Relaxed structures from a DFT study of an O vacancy near the interface of HfO2/SiO2 on Si(001)

They can include metastable forms and reference structures, such as a clean host or a free molecule. Learned potentials proposed many of the starting structures, and made any amorphous part.

A periodic cell (H4Hf33O129Si122), relaxed in HSE06:
288
Lattice="10.8885 0 0 0 10.8885 0 1.0762 -0.3654 37.9438" pbc="T T T"
O 2.897 2.719 0.159
O 8.362 8.103 0.221
Si 4.066 3.853 0.287
Si 9.498 9.263 0.272
Si 1.633 1.73 0.434
Si 2.041 7.055 0.368
Si 4.147 9.386 0.427
Si 7.234 6.974 0.512
Si 7.543 1.802 0.588
Si 9.219 3.576 0.63
Si 0.291 8.156 1.548
Si 2.877 0.054 1.624
Si 8.53 0.022 1.719
Si 5.715 2.796 1.666
Si 3.07 5.469 1.714
Si 8.353 5.391 1.809
Si 5.679 8.204 1.759
Si 0.15 2.77 1.868
Si 4.324 1.384 2.984
Si 9.839 6.8 3.002
Si 1.583 9.535 3.006
Si 1.616 4.165 3.077
Si 4.392 6.803 3.131
Si 7.089 9.579 3.058
Si 9.836 1.294 3.199
Si 6.976 4.111 3.17
Si 5.692 0.041 4.389
Si 2.99 2.75 4.383
Si 8.409 2.715 4.441
Si 0.276 5.502 4.445
Si 2.974 8.198 4.387
Si 8.468 8.176 4.377
Si 0.319 -0.043 4.499
Si 5.703 5.479 4.543
Si 1.673 1.381 5.793
Si 7.048 1.374 5.787
Si 4.317 4.09 5.81
Si 9.799 4.098 5.775
Si 7.125 6.846 5.811
Si 1.637 6.856 5.784
Si 9.805 9.507 5.803
Si 4.353 9.552 5.763
Si 8.439 0.015 7.115
Si 0.286 2.742 7.133
Si 5.713 2.745 7.144
Si 2.983 5.489 7.137
Si 5.736 8.209 7.14
Si 3.028 0.03 7.161
Si 8.468 5.461 7.166
Si 0.286 8.173 7.169
Si 4.394 1.393 8.526
Si 9.797 1.375 8.482
Si 1.637 4.132 8.489
Si 7.083 4.093 8.507
Si 4.375 6.825 8.494
Si 9.829 6.818 8.537
Si 1.659 9.539 8.506
Si 7.112 9.563 8.503
Si 11.146 -0.007 9.829
Si 3.037 2.809 9.829
Si 5.788 0.048 9.866
Si 8.44 2.726 9.867
Si 0.295 5.457 9.891
Si 5.739 5.469 9.86
Si 3.044 8.195 9.871
Si 8.463 8.197 9.87
Si 1.646 1.406 11.064
Si 9.776 4.108 11.218
Si 1.675 6.829 11.228
Si 7.095 6.838 11.214
Si 4.468 9.552 11.199
Si 7.122 1.372 11.299
Si 4.403 4.129 11.261
Si 9.806 9.545 11.267
Si 3.075 0.118 12.367
Si 11.159 2.675 12.447
Si 5.773 2.771 12.643
Si 3.066 5.532 12.613
Si 8.435 5.502 12.594
Si 5.823 8.21 12.634
Si 11.202 8.18 12.591
Si 8.44 -0.034 12.699
Si 1.642 4.046 13.73
Si 1.787 9.631 13.7
Si 4.391 1.337 13.894
Si 9.874 1.34 13.936
Si 7.093 4.168 14.03
Si 9.838 6.827 13.983
Si 4.388 6.947 14.022
Si 7.17 9.473 14.189
Si 0.67 0.185 15.125
Si 2.74 2.506 15.069
Si 11.028 5.16 15.087
Si 3.466 8.844 15.126
Si 8.779 2.981 15.181
Si 5.258 10.447 15.176
Si 5.945 5.814 15.35
O 1.674 1.384 15.59
Si 8.391 7.83 15.595
O 9.918 4.068 15.669
O 7.168 6.782 15.839
H 0.915 5.775 16.182
O 3.193 3.274 16.427
O 8.135 2.247 16.495
O 11.326 10.201 16.498
H 5.465 -0.024 16.592
O 2.78 8.807 16.633
O 5.131 5.486 16.728
O 9.063 8.018 17.108
Si 1.471 9.341 17.428
O 6.631 3.811 17.943
O 0.684 8.033 17.925
Si 7.868 2.781 17.999
Si 2.685 3.357 17.958
O 1.166 3.955 18.039
O 10.146 5.808 18.039
Si 5.366 4.786 18.16
Si 10.115 7.413 18.224
O 9.307 3.37 18.49
O 2.642 1.884 18.59
O 3.923 4.185 18.651
Si 10.596 4.376 18.66
O 1.957 10.232 18.684
O 7.275 1.617 18.927
O 5.887 5.807 19.313
Si 1.989 0.738 19.502
O 9.858 7.739 19.813
O 11.354 1.156 19.899
O 6.428 10.164 19.855
Si 7.333 0.601 20.173
O 10.808 4.506 20.238
O 8.928 0.295 20.295
O 2.851 0.601 20.843
Si 6.395 5.596 20.838
Si 10.191 0.99 20.985
O 7.83 4.918 21.093
Hf 5.611 9.113 21.278
O 6.488 7.155 21.411
Si 10.221 7.223 21.352
O 3.766 8.283 21.51
O 6.828 1.185 21.584
O 5.227 4.709 21.556
O 2.827 5.851 21.579
O 9.928 2.375 21.849
Hf 9.686 4.515 21.828
O 1.02 7.806 21.793
Si 2.601 7.354 22.141
O 2.954 3.236 22.189
Si 3.746 4.637 22.159
O 10.588 0.07 22.269
O 9.528 8.258 22.451
O 4.75 10.491 22.592
Hf 3.086 1.062 22.721
O 7.027 9.422 22.669
O 11.281 4.872 23.126
Hf 7.382 7.491 23.319
Hf 11.183 9.289 23.337
O 2.184 9.994 23.262
Hf 6.483 0.634 23.487
O 1.395 1.873 23.466
O 4.848 1.915 23.633
O 3.698 4.901 23.793
O 2.837 7.487 23.789
Hf 10.284 1.594 23.867
O 8.252 1.879 23.92
O 8.987 4.525 23.933
O 6.721 5.478 23.858
Hf 1.793 3.832 24.12
O 5.484 7.727 24.055
Hf 4.026 9.285 24.157
O 11.237 7.765 24.719
O 10.508 -0.226 24.76
Hf 10.25 5.913 24.81
Hf 7.429 3.597 24.897
O 8.568 7.41 24.903
Hf 5.09 5.914 24.98
O 5.875 10.126 24.973
O 3.442 0.325 25.057
O 10.955 3.018 25.221
O 6.536 1.575 25.536
O 1.224 5.426 25.508
O 5.503 3.963 25.633
Hf 4.499 2.127 25.66
O 2.666 2.974 25.798
Hf 1.981 7.286 25.984
O 3.48 8.761 26.043
O 3.651 6.068 26.426
O 6.564 6.288 26.465
O 8.483 9.763 26.522
Hf 6.658 -0.238 26.749
O 9.652 5.964 26.686
O 7.841 3.73 26.846
Hf 10.377 10.456 26.843
O 1.334 0.788 26.914
Hf 8.182 7.586 26.899
O 1.107 9.127 26.889
Hf 2.875 10.473 26.942
O 9.832 1.487 27.036
Hf 0.85 2.731 27.114
O 4.621 0.801 27.323
O 6.421 8.799 27.609
Hf 6.47 4.924 27.962
O 1.821 6.886 28.045
O 9.857 7.916 28.097
O 7.172 1.123 28.2
O 10.301 3.905 28.205
O 4.881 3.618 28.326
O 2.192 3.762 28.27
Hf 8.767 2.507 28.36
Hf 3.281 5.479 28.416
O 7.948 6.152 28.657
Hf 9.891 5.839 28.811
O 5.109 6.369 28.872
O 2.663 9.7 28.889
O 10.502 10.334 28.896
Hf 11.625 8.513 28.987
Hf 5.52 1.857 29.194
O 0.839 1.884 29.394
O 7.232 3.482 29.422
Hf 5.678 8.321 29.421
O 5.309 10.475 29.667
O 3.647 1.506 29.874
O 11.029 6.927 30.138
Hf 2.29 2.984 30.184
O 9.177 1.875 30.258
O 2.823 5.099 30.322
O 7.296 8.23 30.4
Hf 3.51 10.365 30.536
Hf 10.815 0.505 30.597
O 9.505 4.639 30.785
O 4.324 8.486 30.913
O 11.719 9.368 30.889
O 5.803 2.481 31.231
Hf 7.876 3.234 31.407
O 1.888 0.843 31.622
O 1.032 3.696 31.679
O 3.485 3.405 32.035
Si 10.55 4.492 32
Si 7.667 8.423 31.957
O 7.038 4.924 32.107
O 9.13 7.864 32.193
Hf 11.121 7.865 32.155
O 9.832 0.134 32.306
O 2.362 7.216 32.266
O 7.427 9.966 32.345
Hf 2.488 5.195 32.444
Si 4.785 2.598 32.508
O 11.203 5.816 32.634
O 7.76 1.721 32.661
O 3.161 9.845 32.718
O 6.473 7.599 32.784
O 4.194 1.128 32.88
Si 8.364 0.264 32.955
Si 2.69 0.478 33.01
O 4.703 5.961 32.955
Hf 4.019 7.962 32.975
O 9.76 3.581 33.113
Si 6.352 5.947 33.117
O 5.395 3.296 33.847
O 11.158 8.71 33.945
O 1.89 0.789 34.34
O 2.42 5.216 34.407
O 7.166 5.848 34.529
O 8.23 0.074 34.575
Si 9.973 3.436 34.771
O 3.385 7.631 34.827
O 11.496 2.885 35.124
O 8.784 2.502 35.292
O 9.606 4.907 35.315
O 9.242 7.46 35.265
O 3.47 2.534 35.352
Si 5.094 2.792 35.385
Si 2.424 6.456 35.442
Si 10.738 8.13 35.38
O 6.186 1.576 35.539
Si 1.943 1.952 35.477
Si 8.463 6.061 35.499
Si 7.796 1.247 35.593
O 11.805 6.972 35.736
O 5.434 3.802 36.621
O 10.812 9.213 36.617
O 1.882 1.257 36.938
O 2.872 5.908 36.906
O 7.857 6.008 37.003
O 8.143 0.796 37.094
H 10.771 3.636 37.243
H 5.873 9.59 37.162
O 4.146 7.885 37.892

A periodic cell (H4Hf33O129Si122), relaxed in HSE06:
288
Lattice="10.8885 0 0 0 10.8885 0 1.0762 -0.3654 37.9438" pbc="T T T"
O 2.897 2.726 0.173
O 8.362 8.115 0.213
Si 4.071 3.856 0.296
Si 9.504 9.269 0.257
Si 2.043 7.055 0.369
Si 4.143 9.388 0.411
Si 1.636 1.735 0.457
Si 7.24 6.982 0.516
Si 7.55 1.815 0.597
Si 9.226 3.59 0.629
Si 0.296 8.168 1.539
Si 2.885 0.059 1.622
Si 8.545 0.033 1.712
Si 5.723 2.809 1.671
Si 3.08 5.481 1.716
Si 5.682 8.221 1.748
Si 8.362 5.405 1.81
Si 0.153 2.79 1.875
Si 4.329 1.396 2.978
Si 9.845 6.819 2.996
Si 1.586 9.548 2.999
Si 7.094 9.597 3.045
Si 1.622 4.186 3.076
Si 4.399 6.823 3.125
Si 9.84 1.311 3.197
Si 6.982 4.131 3.168
Si 5.702 0.061 4.378
Si 8.414 2.735 4.434
Si 2.997 2.768 4.373
Si 0.283 5.526 4.438
Si 2.98 8.218 4.379
Si 8.473 8.198 4.364
Si 0.328 -0.023 4.49
Si 5.711 5.504 4.536
Si 4.36 9.577 5.749
Si 1.68 1.405 5.782
Si 7.051 1.398 5.776
Si 4.322 4.114 5.796
Si 9.805 4.124 5.763
Si 1.642 6.882 5.774
Si 7.132 6.872 5.799
Si 9.809 9.53 5.788
Si 8.447 0.043 7.097
Si 3.038 0.059 7.146
Si 0.294 2.77 7.117
Si 5.718 2.774 7.129
Si 2.99 5.516 7.121
Si 5.745 8.239 7.124
Si 8.476 5.49 7.151
Si 0.292 8.203 7.154
Si 4.397 1.427 8.51
Si 9.803 1.405 8.46
Si 7.089 4.124 8.486
Si 1.641 4.164 8.471
Si 9.835 6.85 8.52
Si 4.381 6.856 8.47
Si 1.666 9.572 8.486
Si 7.118 9.597 8.484
Si 11.156 0.031 9.804
Si 5.797 0.086 9.845
Si 3.041 2.846 9.811
Si 8.45 2.76 9.841
Si 5.744 5.505 9.834
Si 3.053 8.229 9.844
Si 8.472 8.235 9.848
Si 0.302 5.492 9.872
Si 1.646 1.447 11.045
Si 9.782 4.142 11.193
Si 4.407 4.173 11.236
Si 1.684 6.869 11.201
Si 7.098 6.876 11.182
Si 4.473 9.59 11.168
Si 9.818 9.587 11.24
Si 7.132 1.414 11.272
Si 3.081 0.158 12.335
Si 11.162 2.718 12.433
Si 5.784 2.82 12.608
Si 8.437 5.54 12.555
Si 3.074 5.579 12.589
Si 11.214 8.223 12.56
Si 5.83 8.253 12.598
Si 8.457 0.014 12.668
Si 1.652 4.093 13.707
Si 1.792 9.679 13.675
Si 4.405 1.383 13.848
Si 9.868 1.393 13.928
Si 9.844 6.863 13.931
Si 7.09 4.222 13.999
Si 4.395 7.004 13.991
Si 7.187 9.517 14.14
Si 2.765 2.551 15.028
Si 0.678 0.243 15.094
Si 11.027 5.205 15.053
Si 3.496 8.918 15.085
Si 5.291 10.506 15.127
Si 8.761 3.039 15.168
Si 5.948 5.875 15.318
O 1.69 1.438 15.548
Si 8.404 7.876 15.531
O 9.91 4.122 15.641
O 7.178 6.836 15.808
H 0.906 5.837 16.143
O 3.242 3.296 16.39
H 5.495 0.031 16.544
O 8.08 2.343 16.483
O 11.351 10.272 16.475
O 2.857 8.947 16.611
O 5.117 5.561 16.69
O 9.108 8.081 17.023
Si 1.512 9.413 17.384
O 0.764 8.046 17.774
Si 2.693 3.399 17.907
O 1.173 3.996 17.93
Si 7.851 2.891 17.992
O 6.634 3.949 17.963
O 10.171 5.883 18.03
Si 5.335 4.889 18.137
Si 10.178 7.495 18.126
O 9.315 3.448 18.433
O 2.647 1.933 18.56
O 3.906 4.248 18.613
Si 10.626 4.426 18.602
O 1.933 10.278 18.683
O 7.256 1.737 18.937
O 5.77 5.949 19.294
Si 1.982 0.798 19.479
O 9.97 7.956 19.685
O 6.426 10.262 19.836
O 11.355 1.245 19.868
Si 7.325 0.703 20.166
O 10.887 4.492 20.167
O 8.918 0.383 20.275
O 2.852 0.652 20.819
O 7.797 4.929 20.826
Si 6.393 5.693 20.773
Si 10.183 1.093 20.949
Si 10.37 7.347 21.18
Hf 5.685 9.132 21.235
O 6.611 7.226 21.39
O 3.871 8.25 21.458
O 6.822 1.266 21.593
O 5.248 4.866 21.604
Hf 9.636 4.721 21.657
O 2.777 5.846 21.682
O 1.133 7.928 21.724
O 9.879 2.452 21.829
Si 2.671 7.401 22.121
O 10.632 0.15 22.214
O 2.972 3.274 22.199
Si 3.781 4.667 22.216
O 9.648 8.372 22.319
O 7.13 9.554 22.594
O 4.798 10.469 22.592
Hf 3.101 1.051 22.705
O 8.822 5.979 23.159
Hf 7.677 7.678 23.248
O 2.265 10.02 23.233
O 10.945 4.662 23.252
Hf 11.257 9.383 23.276
Hf 6.491 0.626 23.458
O 1.424 1.883 23.471
O 4.824 1.894 23.674
Hf 10.298 1.635 23.803
O 2.905 7.529 23.764
O 3.744 4.866 23.86
O 8.272 1.899 24.005
O 5.671 7.526 24.016
Hf 1.75 3.865 24.102
O 6.745 4.772 24.131
Hf 4.154 9.219 24.178
O 10.512 -0.196 24.731
Hf 10.192 6.135 24.702
O 11.282 7.838 24.654
Hf 5.254 5.77 25.027
O 8.562 7.73 25.007
O 5.96 10.029 24.956
O 3.476 0.237 25.093
O 10.879 2.991 25.238
Hf 7.312 3.293 25.234
O 1.209 5.488 25.358
O 6.445 1.46 25.56
Hf 4.376 2.061 25.688
O 2.577 2.961 25.752
Hf 2.055 7.242 25.944
O 3.553 8.711 26.047
O 5.44 3.808 26.083
O 3.691 6.008 26.401
O 6.6 6.215 26.536
O 9.55 5.927 26.563
O 8.47 9.821 26.663
Hf 10.395 10.44 26.825
Hf 6.628 10.599 26.806
O 1.353 0.755 26.919
O 1.132 9.089 26.864
Hf 8.142 7.585 26.957
Hf 2.871 10.398 26.96
O 9.836 1.455 27.106
Hf 0.812 2.688 27.107
O 7.879 3.688 27.063
O 4.568 0.797 27.37
O 6.377 8.755 27.632
O 1.82 6.832 27.991
O 9.88 7.848 28.049
Hf 6.443 4.862 28.09
O 7.146 1.107 28.23
O 2.192 3.712 28.236
O 10.317 3.867 28.217
Hf 3.288 5.433 28.418
Hf 8.797 2.438 28.486
O 4.819 3.647 28.651
O 7.96 6.101 28.716
Hf 9.892 5.795 28.766
O 5.093 6.362 28.904
O 2.687 9.61 28.89
O 10.543 10.275 28.894
Hf 11.643 8.457 28.963
Hf 5.505 1.81 29.291
O 0.838 1.843 29.431
O 7.24 3.407 29.526
Hf 5.647 8.303 29.463
O 5.278 10.436 29.706
O 3.62 1.437 29.938
O 11.014 6.886 30.11
Hf 2.304 2.969 30.163
O 2.737 5.104 30.308
O 9.196 1.791 30.355
O 7.287 8.222 30.408
Hf 10.839 0.434 30.628
Hf 3.456 10.305 30.571
O 9.517 4.564 30.785
O 0.893 9.305 30.879
O 4.306 8.448 30.956
O 5.828 2.37 31.314
Hf 7.893 3.18 31.493
O 1.866 0.765 31.671
O 1.056 3.628 31.701
O 3.527 3.406 31.991
Si 10.569 4.431 31.992
Si 7.671 8.379 31.967
O 7.032 4.873 32.14
Hf 11.127 7.811 32.142
O 9.135 7.81 32.18
O 9.853 0.031 32.333
O 2.363 7.181 32.292
Hf 2.495 5.161 32.448
O 7.436 9.912 32.392
Si 4.773 2.563 32.542
O 11.214 5.767 32.61
O 7.803 1.659 32.734
O 6.477 7.551 32.787
O 3.173 9.809 32.77
Si 8.394 0.193 33.002
O 4.147 1.125 32.953
O 4.699 5.925 32.978
Hf 4.017 7.924 33.013
Si 2.67 0.432 33.062
O 9.763 3.546 33.121
Si 6.346 5.906 33.139
O 5.381 3.28 33.872
O 11.163 8.656 33.932
O 1.865 0.744 34.388
O 2.405 5.181 34.415
O 8.256 0.019 34.625
O 7.155 5.819 34.552
Si 9.972 3.409 34.783
O 3.373 7.594 34.854
O 11.495 2.864 35.139
O 8.786 2.473 35.304
O 9.6 4.882 35.316
O 9.235 7.438 35.261
O 3.464 2.504 35.376
Si 5.09 2.762 35.405
Si 10.735 8.1 35.374
O 6.187 1.546 35.543
Si 1.935 1.927 35.505
Si 8.46 6.039 35.508
Si 2.408 6.417 35.456
Si 7.798 1.217 35.608
O 11.789 6.934 35.748
O 5.44 3.783 36.627
O 10.817 9.199 36.597
O 2.861 5.882 36.922
O 1.872 1.248 36.971
O 7.863 5.996 37.015
O 8.134 0.791 37.117
H 5.862 9.593 37.142
H 10.779 3.653 37.245
O 4.144 7.884 37.879

A periodic cell (H4Hf33O129Si122, charge -1, net moment 1 μB), relaxed in HSE06:
288
Lattice="10.8885 0 0 0 10.8885 0 1.0762 -0.3654 37.9438" pbc="T T T"
O 2.9 2.719 0.188
O 8.36 8.106 0.238
Si 4.07 3.852 0.291
Si 9.502 9.261 0.262
Si 1.635 1.726 0.443
Si 2.042 7.049 0.358
Si 4.147 9.384 0.429
Si 7.234 6.973 0.511
Si 7.545 1.798 0.581
Si 9.222 3.575 0.632
Si 0.292 8.151 1.542
Si 2.878 0.051 1.629
Si 8.535 0.02 1.714
Si 5.72 2.792 1.667
Si 3.071 5.469 1.714
Si 8.352 5.389 1.81
Si 5.679 8.203 1.76
Si 0.149 2.768 1.874
Si 4.326 1.383 2.985
Si 9.839 6.8 2.999
Si 1.58 9.531 3.004
Si 1.616 4.166 3.077
Si 4.389 6.804 3.131
Si 7.09 9.58 3.055
Si 9.833 1.293 3.201
Si 6.976 4.109 3.171
Si 5.692 0.039 4.389
Si 2.988 2.749 4.382
Si 8.406 2.714 4.442
Si 0.273 5.501 4.444
Si 2.971 8.197 4.388
Si 8.466 8.176 4.374
Si 5.7 5.478 4.541
Si 0.316 10.843 4.497
Si 1.67 1.38 5.791
Si 7.044 1.374 5.788
Si 4.314 4.09 5.809
Si 9.796 4.098 5.775
Si 7.121 6.846 5.808
Si 1.632 6.856 5.785
Si 9.801 9.506 5.802
Si 4.35 9.552 5.763
Si 8.435 0.014 7.114
Si 0.282 2.741 7.132
Si 5.708 2.745 7.144
Si 2.979 5.489 7.137
Si 5.732 8.208 7.138
Si 3.024 0.031 7.16
Si 8.463 5.46 7.165
Si 0.281 8.173 7.169
Si 4.387 1.394 8.525
Si 9.791 1.375 8.481
Si 1.63 4.132 8.488
Si 7.076 4.093 8.506
Si 4.369 6.826 8.493
Si 9.822 6.818 8.536
Si 1.653 9.54 8.505
Si 7.106 9.564 8.501
Si 11.14 -0.006 9.828
Si 3.029 2.81 9.829
Si 5.781 0.048 9.864
Si 8.433 2.725 9.865
Si 0.287 5.457 9.89
Si 5.731 5.47 9.859
Si 3.038 8.196 9.869
Si 8.455 8.197 9.869
Si 1.637 1.409 11.066
Si 9.767 4.108 11.216
Si 1.667 6.83 11.225
Si 7.085 6.839 11.213
Si 4.46 9.555 11.198
Si 7.114 1.373 11.296
Si 4.393 4.133 11.261
Si 9.8 9.546 11.265
Si 3.066 0.12 12.368
Si 11.148 2.677 12.449
Si 5.763 2.773 12.638
Si 3.056 5.536 12.614
Si 8.426 5.501 12.59
Si 5.812 8.212 12.632
Si 11.194 8.179 12.588
Si 8.432 -0.034 12.695
Si 1.631 4.051 13.731
Si 1.776 9.632 13.699
Si 4.381 1.343 13.894
Si 9.859 1.341 13.935
Si 7.078 4.17 14.024
Si 9.829 6.824 13.976
Si 4.376 6.956 14.023
Si 7.164 9.471 14.185
Si 0.654 0.185 15.123
Si 2.729 2.512 15.071
Si 11.013 5.159 15.092
Si 3.459 8.86 15.131
Si 8.754 2.977 15.182
Si 5.258 10.455 15.171
Si 5.928 5.814 15.347
O 1.661 1.385 15.568
O 9.895 4.067 15.647
Si 8.385 7.825 15.591
O 7.154 6.783 15.822
H 0.893 5.773 16.189
O 3.167 3.276 16.428
O 8.098 2.242 16.48
O 11.314 10.208 16.493
H 5.469 -0.017 16.585
O 2.786 8.855 16.637
O 5.104 5.484 16.711
O 9.066 8.011 17.085
Si 1.459 9.355 17.436
O 6.596 3.806 17.915
O 0.692 8.014 17.867
Si 7.838 2.778 17.995
Si 2.653 3.356 17.966
O 1.138 3.953 18.03
O 10.139 5.81 18.062
Si 5.338 4.786 18.152
Si 10.12 7.418 18.22
O 9.278 3.376 18.445
O 2.627 1.876 18.58
O 3.895 4.19 18.64
Si 10.571 4.366 18.692
O 1.914 10.241 18.7
O 7.242 1.61 18.911
O 5.858 5.819 19.285
Si 1.963 0.753 19.525
O 9.872 7.82 19.777
O 11.335 1.199 19.894
O 6.442 10.15 19.852
Si 7.317 0.606 20.176
O 8.919 0.349 20.299
O 10.781 4.441 20.254
Si 6.391 5.608 20.809
O 2.83 0.613 20.856
Si 10.176 1.052 20.998
O 7.814 4.907 21.017
Si 10.245 7.262 21.32
Hf 5.644 9.097 21.296
O 6.51 7.156 21.378
O 5.229 4.733 21.546
O 3.786 8.28 21.531
O 6.782 1.189 21.571
O 2.826 5.856 21.588
O 1.045 7.851 21.775
O 9.902 2.425 21.864
Hf 9.649 4.637 21.868
Si 2.603 7.362 22.142
O 2.972 3.247 22.19
Si 3.756 4.648 22.167
O 10.602 0.127 22.267
O 9.556 8.346 22.388
O 4.758 10.481 22.592
Hf 3.091 1.062 22.747
O 7.072 9.426 22.656
O 11.285 4.919 23.133
Hf 7.532 7.471 23.26
Hf 11.187 9.331 23.328
O 2.203 9.999 23.269
Hf 6.49 0.599 23.481
O 1.407 1.897 23.46
O 4.865 1.923 23.653
Hf 10.264 1.669 23.847
O 3.731 4.902 23.801
O 2.828 7.48 23.792
O 8.221 1.754 23.917
O 6.792 5.371 23.918
O 9.074 4.262 24.039
O 5.514 7.678 23.98
Hf 1.797 3.857 24.125
Hf 4.061 9.243 24.138
O 11.219 7.779 24.685
O 10.52 -0.178 24.752
Hf 10.191 5.904 24.768
Hf 7.423 3.526 24.901
O 8.557 7.458 24.931
Hf 5.147 5.917 24.97
O 5.884 10.095 24.975
O 3.456 0.329 25.056
O 11.018 3.002 25.244
O 1.196 5.439 25.498
O 6.528 1.56 25.565
Hf 4.5 2.135 25.673
O 5.512 3.973 25.747
O 2.682 2.996 25.806
Hf 1.965 7.28 25.932
O 3.485 8.75 26.022
O 3.653 6.063 26.404
O 6.557 6.317 26.484
O 8.492 9.773 26.541
Hf 6.666 -0.24 26.746
O 9.622 5.976 26.683
Hf 10.39 10.469 26.81
O 1.354 0.788 26.933
O 7.849 3.707 26.862
Hf 8.175 7.591 26.91
O 1.104 9.126 26.869
Hf 2.888 10.463 26.916
O 9.844 1.494 27.041
Hf 0.866 2.73 27.111
O 4.618 0.797 27.338
O 6.417 8.81 27.627
Hf 6.454 4.888 27.921
O 1.811 6.891 28.024
O 9.848 7.913 28.115
O 7.176 1.107 28.218
O 10.305 3.902 28.215
O 2.195 3.775 28.273
Hf 8.769 2.505 28.354
O 4.869 3.602 28.377
Hf 3.273 5.502 28.385
O 7.933 6.115 28.663
Hf 9.878 5.838 28.787
O 5.093 6.371 28.865
O 2.678 9.677 28.869
O 10.519 10.337 28.888
Hf 11.628 8.509 28.963
Hf 5.518 1.835 29.201
O 0.856 1.889 29.416
O 7.226 3.463 29.428
Hf 5.667 8.307 29.418
O 5.293 10.464 29.689
O 3.643 1.493 29.9
O 11.026 6.929 30.139
Hf 2.313 3 30.172
O 9.184 1.867 30.265
O 2.821 5.12 30.32
O 7.287 8.221 30.402
Hf 3.484 10.348 30.527
Hf 10.822 0.505 30.582
O 9.504 4.621 30.807
O 4.318 8.474 30.925
O 11.756 9.364 30.877
O 5.812 2.459 31.251
Hf 7.878 3.227 31.39
O 1.892 0.827 31.644
O 1.049 3.696 31.68
O 3.503 3.418 32.031
Si 10.562 4.483 32.005
Si 7.67 8.426 31.951
O 7.047 4.916 32.118
Hf 11.127 7.861 32.123
O 9.135 7.874 32.193
O 9.845 0.116 32.303
O 2.363 7.223 32.279
O 7.43 9.969 32.346
Hf 2.493 5.202 32.42
Si 4.79 2.6 32.515
O 11.21 5.815 32.63
O 7.787 1.727 32.676
O 3.185 9.847 32.743
O 6.487 7.6 32.794
Si 8.379 0.262 32.948
O 4.191 1.149 32.932
Si 2.698 0.476 33.023
O 4.714 5.964 32.96
Hf 4.028 7.963 32.97
O 9.798 3.575 33.14
Si 6.361 5.946 33.115
O 5.399 3.306 33.859
O 11.168 8.696 33.937
O 1.896 0.782 34.358
O 2.426 5.21 34.401
O 7.173 5.844 34.535
O 8.245 0.07 34.575
Si 9.992 3.435 34.784
O 3.398 7.628 34.837
O 11.511 2.885 35.161
O 8.806 2.498 35.317
O 9.614 4.901 35.341
O 9.251 7.454 35.276
O 3.481 2.529 35.385
Si 5.103 2.791 35.386
Si 2.435 6.45 35.429
Si 10.752 8.12 35.367
O 6.201 1.579 35.547
Si 1.954 1.946 35.488
Si 8.47 6.056 35.498
Si 7.81 1.244 35.587
O 11.817 6.968 35.749
O 5.442 3.796 36.633
O 10.815 9.206 36.613
O 2.88 5.899 36.902
O 1.889 1.247 36.954
O 7.857 6.01 37.007
O 8.145 0.786 37.095
H 5.874 9.591 37.166
H 10.786 3.646 37.256
O 4.146 7.884 37.9
